Relaxed crystal structures

Li3MnO2F2 (Cmmm), relaxed in r2SCAN+U:
{"group": "Cmmm", "cell": {"a": 5.702, "b": 8.706, "c": 2.812}, "sites": [["Li", "2a", 0, 0, 0], ["Li", "4f", 0.25, 0.25, 0.5], ["Mn", "2b", 0.5, 0, 0], ["O", "4h", 0.2722, 0, 0.5], ["F", "4i", 0, 0.2392, 0]]}

Mn3O2F2 (I41md), relaxed in r2SCAN+U:
{"group": "I4_1md", "cell": {"a": 6.29, "c": 9.302}, "sites": [["Mn", "4a", 0, 0, 0.989], ["Mn", "8b", 0, 0.2331, 0.662], ["O", "8b", 0, 0.2722, 0.8807], ["F", "8b", 0, 0.2304, 0.3785]]}

Mn7O6F2 (Imm2), relaxed in r2SCAN+U:
{"group": "Imm2", "cell": {"a": 7.328, "b": 6.893, "c": 7.961}, "sites": [["Mn", "2a", 0, 0, 0.5], ["Mn", "2b", 0, 0.5, -0.067], ["Mn", "2b", 0, 0.5, 0.5308], ["Mn", "8e", 0.2314, 0.2624, 0.2331], ["F", "4c", 0.2053, 0, 0.0822], ["O", "4d", 0, 0.2926, 0.7482], ["O", "4c", 0.2725, 0, 0.5799], ["O", "4d", 0, 0.2592, 0.3664]]}

LiMn3O3F (Amm2), relaxed in r2SCAN+U:
{"group": "Amm2", "cell": {"a": 3.315, "b": 6.601, "c": 9.394}, "sites": [["Li", "2a", 0, 0, 0], ["Mn", "2a", 0, 0, 0.5067], ["Mn", "4e", 0.5, 0.2624, 0.2689], ["F", "2b", 0.5, 0, 0.1277], ["O", "4d", 0, 0.2445, 0.8862], ["O", "2b", 0.5, 0, 0.6334]]}

LiMn3O4 (I-42m), relaxed in r2SCAN+U:
{"group": "I-42m", "cell": {"a": 5.072, "c": 7.101}, "sites": [["Li", "2a", 0, 0, 0], ["Mn", "2b", 0, 0, 0.5], ["Mn", "4d", 0, 0.5, 0.25], ["O", "8i", 0.2427, 0.2427, 0.3952]]}

Mn7O6F2 (P2/m), relaxed in r2SCAN+U:
{"group": "P2/m", "cell": {"a": 5.781, "b": 3.256, "c": 11.064, "beta": 103.77}, "sites": [["Mn", "1a", 0, 0, 0], ["Mn", "2n", 0.5237, 0.5, 0.1553], ["Mn", "2n", 0.1884, 0.5, 0.3023], ["Mn", "2m", 0.7518, 0, 0.4222], ["O", "2n", 0.1728, 0.5, 0.1147], ["O", "2n", 0.5694, 0.5, 0.342], ["O", "2m", 0.0948, 0, 0.3889], ["F", "2m", 0.7007, 0, 0.106]]}

Mn9O8F2 (C2), relaxed in r2SCAN+U:
{"group": "C2", "cell": {"a": 4.843, "b": 4.611, "c": 22.128, "beta": 93.47}, "sites": [["Mn", "2a", 0, 0, 0], ["Mn", "4c", 0.0296, 0.5, 0.1075], ["Mn", "4c", 0.0593, -0.0001, 0.215], ["Mn", "4c", 0.0893, 0.5003, 0.3225], ["Mn", "4c", 0.1207, -0.0167, 0.4311], ["O", "4c", 0.2648, 0.25, 0.0537], ["O", "4c", 0.7945, 0.25, 0.1612], ["O", "4c", 0.324, 0.25, 0.2687], ["O", "4c", 0.8546, 0.2491, 0.3762], ["F", "4c", 0.2589, 0.3653, 0.4723]]}

Mn9O8F2 (P2), relaxed in r2SCAN+U:
{"group": "P2", "cell": {"a": 4.84, "b": 4.664, "c": 12.299, "beta": 102.39}, "sites": [["Mn", "1c", 0.5, 0.49, 0], ["Mn", "2e", 0.1046, 0.5351, 0.2078], ["Mn", "2e", 0.5716, 0.0643, 0.2081], ["Mn", "2e", 0.1956, 0.0526, 0.4041], ["Mn", "2e", 0.6961, 0.5513, 0.4011], ["O", "2e", 0.3214, 0.3351, 0.1135], ["O", "2e", 0.3906, 0.804, 0.3061], ["O", "2e", 0.8945, 0.2987, 0.3039], ["O", "1d", 0.5, 0.3041, 0.5], ["O", "1b", 0, 0.7978, 0.5], ["F", "2e", 0.7684, 0.7803, 0.1131]]}

Mn5O4F2 (P-4m2), relaxed in r2SCAN+U:
{"group": "P-4m2", "cell": {"a": 3.469, "c": 12.033}, "sites": [["Mn", "1a", 0, 0, 0], ["Mn", "2f", 0.5, 0.5, 0.1827], ["Mn", "2e", 0, 0, 0.365], ["O", "2g", 0, 0.5, 0.9087], ["O", "2g", 0, 0.5, 0.2742], ["F", "2g", 0, 0.5, 0.5496]]}
